Relaxed structures from a DFT study of these cases:
- solid Co(C6H10)(C5H5) (C6H10 has SMILES C=CCCC=C); molecular crystal, 2 formula units per primitive cell, an ordered model of a disordered crystal
- gaseous Co(C6H10)(C5H5) (C6H10 has SMILES C=CCCC=C); 2 formula units per primitive cell, an ordered model of a disordered crystal

They can include metastable forms, forms that only their symmetry keeps from distorting, and reference structures, such as a clean host or a free molecule. Many lattices were held, and may come from another functional.

The crystal (Co(C6H10)(C5H5)), relaxed in rev-vdW-DF2 with the lattice free:
{"group": "Pc", "cell": {"a": 5.538, "b": 12.505, "c": 7.834, "beta": 123.7}, "sites": [["C", "2a", 0.0624, 0.1058, 0.1349], ["C", "2a", 0.3623, 0.175, 0.723], ["C", "2a", 0.4768, 0.3845, 0.6134], ["C", "2a", 0.584, 0.4427, 0.7975], ["C", "2a", 0.6257, 0.1245, 0.7813], ["C", "2a", 0.7192, 0.3357, 0.6217], ["C", "2a", 0.751, 0.2598, 0.1363], ["C", "2a", 0.7812, 0.0517, 0.9676], ["C", "2a", 0.8917, 0.4268, 0.9231], ["C", "2a", 0.9769, 0.3627, 0.8122], ["C", "2a", 0.9996, 0.2228, 0.1432], ["Co", "2a", 0.6972, 0.2805, 0.8641], ["H", "2a", 0.0354, 0.4583, 0.0776], ["H", "2a", 0.1584, 0.0663, 0.2863], ["H", "2a", 0.1915, 0.2749, 0.2164], ["H", "2a", 0.1966, 0.3381, 0.8654], ["H", "2a", 0.2068, 0.1988, 0.5635], ["H", "2a", 0.2262, 0.0991, 0.0964], ["H", "2a", 0.2493, 0.3765, 0.4886], ["H", "2a", 0.2642, 0.1581, 0.8091], ["H", "2a", 0.4588, 0.4878, 0.8414], ["H", "2a", 0.5981, 0.2026, 0.1327], ["H", "2a", 0.639, 0.0383, 0.0232], ["H", "2a", 0.6763, 0.1122, 0.6658], ["H", "2a", 0.7055, 0.2848, 0.5036], ["H", "2a", 0.759, 0.337, 0.2061], ["H", "2a", 0.8242, 0.0277, 0.428]]}

A free molecule (11 C, 1 Co and 15 H atoms), relaxed in rev-vdW-DF2:
27
pbc="F F F"
H -2.062 0.925 2.574
H -1.477 2.037 1.321
H 0.213 0.044 2.932
H 0.397 1.802 2.873
H -1.561 -2.125 0.205
H -0.542 -1.693 1.665
H 1.605 -1.291 1.529
H 2.644 -0.467 0.259
H -2.397 0.177 0.035
H 1.464 1.689 0.674
H -0.2 -2.432 -2.271
H -2.016 -0.429 -2.213
H 2.25 -1.327 -2.047
H -0.688 1.937 -2.056
H 1.956 1.359 -1.876
C -1.319 1.035 1.758
C 0.115 0.922 2.27
C -1.046 -1.337 0.762
C 1.708 -0.461 0.824
C -1.527 -0.003 0.677
C 1.041 0.76 1.077
C 0.025 -1.37 -2.208
C -0.936 -0.304 -2.17
C 1.306 -0.789 -2.091
C -0.239 0.947 -2.076
C 1.147 0.641 -2
Co 0.138 -0.246 -0.429

A free molecule (11 C, 1 Co and 15 H atoms), relaxed in rev-vdW-DF2:
27
pbc="F F F"
H 1.335 -2.679 1.631
H 2.227 -1.205 1.208
H 0.421 -2.848 -0.65
H 2.14 -2.496 -0.861
H -2.044 -0.732 1.536
H -1.446 -1.938 0.296
H -1.189 -1.469 -1.748
H -0.618 0.02 -2.649
H 0.236 -0.361 2.358
H 1.652 -0.229 -1.636
H -1.904 1.791 1.801
H 0.784 1.986 2.037
H -2.55 2.037 -0.822
H 1.828 2.289 -0.437
H -0.22 2.256 -2.201
C 1.292 -1.759 1.012
C 1.193 -2.078 -0.479
C -1.203 -1.082 0.93
C -0.47 -0.646 -1.795
C 0.121 -0.885 1.401
C 0.816 -0.809 -1.226
C -1.208 1.943 0.978
C 0.224 2.042 1.106
C -1.55 2.059 -0.397
C 0.773 2.201 -0.188
C -0.318 2.182 -1.12
Co -0.322 0.408 -0.084
